Relaxed structures: Fm-3m CsF(100) on Fm-3m SnF3(110)

6 cells of CsF(100) on 2 of SnF3(110), with [011] along [001]; the film is strained by +3.2% and −2.7% in the plane and +0.1% along its normal. The learned potential PET-MAD placed the film on the substrate, for up to three pairs of terminations. DFT then relaxed up to 6 Å on each side of the interface, with the rest of the substrate held and the rest of the film rigid, and the same atoms of each slab alone.

The interface (42 Cs, 114 F and 24 Sn atoms), relaxed in r2SCAN+rVV10:
180
Lattice="0 8.6826 0 -12.279 0 0 0 0 50.4" pbc="T T F"
F -10.685 0.111 6.722
F -7.738 0.104 6.706
F -4.546 0.111 6.722
F -1.598 0.104 6.706
Sn -9.21 4.087 7.622
Sn -3.07 4.087 7.622
F -9.21 6.513 7.747
F -3.071 6.513 7.747
Sn -9.205 8.507 7.886
Sn -3.066 8.507 7.886
F -9.194 1.728 8.514
F -3.055 1.728 8.514
F -7.561 4.35 8.807
F -1.422 4.35 8.807
F -10.459 4.379 9.22
F -4.319 4.379 9.22
F -10.671 8.11 9.374
F -7.729 8.113 9.365
F -4.531 8.11 9.374
F -1.589 8.113 9.365
F -12.27 1.576 10.08
F -6.13 1.576 10.08
Sn -12.253 4.064 10.571
Sn -6.113 4.064 10.571
Sn -12.276 8.391 10.606
Sn -6.136 8.391 10.606
F -6.141 6.446 10.833
F -0.001 6.446 10.833
F -10.877 0 11.99
F -7.542 0 11.99
F -4.737 0 11.99
F -1.402 0 11.99
F -10.612 4.341 12.255
F -7.807 4.341 12.255
F -4.472 4.341 12.255
F -1.667 4.341 12.255
Sn -9.209 0 13.658
Sn -3.07 0 13.658
F -9.209 2.358 13.658
F -3.07 2.358 13.658
Sn -9.209 4.341 13.658
Sn -3.07 4.341 13.658
F -9.209 6.324 13.658
F -3.07 6.324 13.658
F -10.612 4.341 15.06
F -7.807 4.341 15.06
F -4.472 4.341 15.06
F -1.667 4.341 15.06
F -10.877 0 15.325
F -7.542 0 15.325
F -4.737 0 15.325
F -1.402 0 15.325
Sn -6.139 0 16.727
Sn 0 0 16.727
F -6.139 1.983 16.727
F 0 1.983 16.727
Sn -6.139 4.341 16.727
Sn 0 4.341 16.727
F -6.139 6.699 16.727
F 0 6.699 16.727
F -10.877 0 18.13
F -7.542 0 18.13
F -4.737 0 18.13
F -1.402 0 18.13
F -10.612 4.341 18.395
F -7.807 4.341 18.395
F -4.472 4.341 18.395
F -1.667 4.341 18.395
F -9.206 1.911 19.222
F -3.075 2.013 19.196
Sn -9.208 3.834 19.681
Sn -3.07 3.907 19.712
Sn -9.219 8.37 19.756
Sn -3.114 8.513 19.863
F -9.203 5.501 20.619
F -3.066 5.581 20.629
F -10.791 3.235 20.841
F -7.616 3.23 20.833
F -1.499 3.362 20.925
F -4.724 0.66 21.029
F -4.623 3.367 20.953
F -12.237 5.65 20.993
F -6.176 5.655 21.012
F -1.67 0.693 21.24
F -10.693 0.384 21.306
F -7.79 0.347 21.381
Sn -12.228 4.069 22.079
Sn -6.195 4.065 22.086
Sn -0.023 8.592 22.546
Sn -6.157 8.602 22.58
F -12.228 2.187 22.805
F -6.194 2.183 22.817
F -10.715 4.585 23.167
F -7.718 4.569 23.166
F -4.909 4.562 23.437
F -1.253 4.569 23.412
F -11.294 0.218 24.416
F -7.254 0.218 24.401
Cs -9.251 2.511 24.868
Cs -9.247 6.329 25.203
Cs -5.088 2.387 25.724
Cs -1.146 2.386 25.696
Cs -5.104 6.46 25.73
Cs -1.128 6.464 25.717
F -3.122 0.067 25.839
F -11.285 4.396 25.979
F -7.226 4.394 25.99
F -3.112 4.448 26.081
F -9.266 6.706 28.545
Cs -11.308 0.095 28.711
Cs -7.225 0.094 28.714
Cs -3.124 0.083 28.709
F -9.265 2.143 28.745
F -5.202 2.231 28.705
F -1.051 2.231 28.696
Cs -11.239 4.414 28.739
Cs -7.298 4.415 28.748
F -5.211 6.62 28.703
F -1.041 6.62 28.699
Cs -3.124 4.426 28.848
F -11.311 0.087 31.697
F -7.218 0.087 31.697
F -3.125 0.087 31.697
Cs -9.264 2.257 31.697
Cs -5.171 2.257 31.697
Cs -1.078 2.257 31.697
F -11.311 4.428 31.697
F -7.218 4.428 31.697
F -3.125 4.428 31.697
Cs -9.264 6.599 31.697
Cs -5.171 6.599 31.697
Cs -1.078 6.599 31.697
Cs -11.311 0.087 34.675
Cs -7.218 0.087 34.675
Cs -3.125 0.087 34.675
F -9.264 2.257 34.675
F -5.171 2.257 34.675
F -1.078 2.257 34.675
Cs -11.311 4.428 34.675
Cs -7.218 4.428 34.675
Cs -3.125 4.428 34.675
F -9.264 6.599 34.675
F -5.171 6.599 34.675
F -1.078 6.599 34.675
F -11.311 0.087 37.653
F -7.218 0.087 37.653
F -3.125 0.087 37.653
Cs -9.264 2.257 37.653
Cs -5.171 2.257 37.653
Cs -1.078 2.257 37.653
F -11.311 4.428 37.653
F -7.218 4.428 37.653
F -3.125 4.428 37.653
Cs -9.264 6.599 37.653
Cs -5.171 6.599 37.653
Cs -1.078 6.599 37.653
Cs -11.303 0.095 40.638
Cs -7.21 0.095 40.638
Cs -3.117 0.095 40.638
Cs -11.303 4.436 40.638
Cs -7.21 4.436 40.638
Cs -3.117 4.436 40.638
F -9.265 2.264 40.704
F -5.172 2.264 40.704
F -1.079 2.264 40.704
F -9.265 6.606 40.704
F -5.172 6.606 40.704
F -1.079 6.606 40.704
F -11.315 0.086 43.541
F -7.222 0.086 43.541
F -3.129 0.086 43.541
F -11.315 4.428 43.541
F -7.222 4.428 43.541
F -3.129 4.428 43.541
Cs -9.266 2.258 43.648
Cs -5.173 2.258 43.648
Cs -1.08 2.258 43.648
Cs -9.266 6.6 43.648
Cs -5.173 6.6 43.648
Cs -1.08 6.6 43.648

The strained slab of Fm-3m CsF(100) alone (42 Cs and 42 F atoms), relaxed in r2SCAN+rVV10:
84
Lattice="0 8.6826 0 -12.279 0 0 0 0 32" pbc="T T F"
Cs -9.252 2.278 7.038
Cs -5.159 2.279 7.018
Cs -1.065 2.275 7.024
Cs -9.246 6.626 7.011
Cs -5.162 6.62 7.031
Cs -1.071 6.612 7.026
F -11.299 0.101 7.124
F -7.205 0.105 7.128
F -3.115 0.113 7.128
F -7.21 4.448 7.14
F -3.116 4.446 7.132
F -11.299 4.45 7.137
Cs -11.309 0.104 10.044
Cs -7.207 0.109 10.043
Cs -3.124 0.113 10.045
F -9.264 2.278 9.988
F -5.178 2.281 9.971
F -1.075 2.286 9.98
Cs -3.119 4.442 10.04
Cs -11.297 4.45 10.046
Cs -7.215 4.456 10.043
F -9.259 6.633 9.971
F -5.163 6.626 9.983
F -1.078 6.628 9.981
F -11.264 0.091 13.038
F -7.171 0.091 13.038
F -3.078 0.091 13.038
Cs -9.217 2.261 13.038
Cs -5.124 2.261 13.038
Cs -1.031 2.261 13.038
F -11.264 4.432 13.038
F -7.171 4.432 13.038
F -3.078 4.432 13.038
Cs -9.217 6.603 13.038
Cs -5.124 6.603 13.038
Cs -1.031 6.603 13.038
Cs -11.264 0.091 16.016
Cs -7.171 0.091 16.016
Cs -3.078 0.091 16.016
F -9.217 2.261 16.016
F -5.124 2.261 16.016
F -1.031 2.261 16.016
Cs -11.264 4.432 16.016
Cs -7.171 4.432 16.016
Cs -3.078 4.432 16.016
F -9.217 6.603 16.016
F -5.124 6.603 16.016
F -1.031 6.603 16.016
F -11.264 0.091 18.994
F -7.171 0.091 18.994
F -3.078 0.091 18.994
Cs -9.217 2.261 18.994
Cs -5.124 2.261 18.994
Cs -1.031 2.261 18.994
F -11.264 4.432 18.994
F -7.171 4.432 18.994
F -3.078 4.432 18.994
Cs -9.217 6.603 18.994
Cs -5.124 6.603 18.994
Cs -1.031 6.603 18.994
Cs -11.256 0.099 21.979
Cs -7.163 0.099 21.979
Cs -3.07 0.099 21.979
F -9.218 2.268 22.044
F -5.125 2.268 22.044
F -1.032 2.268 22.044
Cs -11.256 4.44 21.979
Cs -7.163 4.44 21.979
Cs -3.07 4.44 21.979
F -9.218 6.61 22.044
F -5.125 6.61 22.044
F -1.032 6.61 22.044
F -11.268 0.09 24.881
F -7.175 0.09 24.881
F -3.082 0.09 24.881
F -11.268 4.432 24.881
F -7.175 4.432 24.881
F -3.082 4.432 24.881
Cs -9.219 2.263 24.989
Cs -5.126 2.263 24.989
Cs -1.033 2.263 24.989
Cs -9.219 6.604 24.989
Cs -5.126 6.604 24.989
Cs -1.033 6.604 24.989
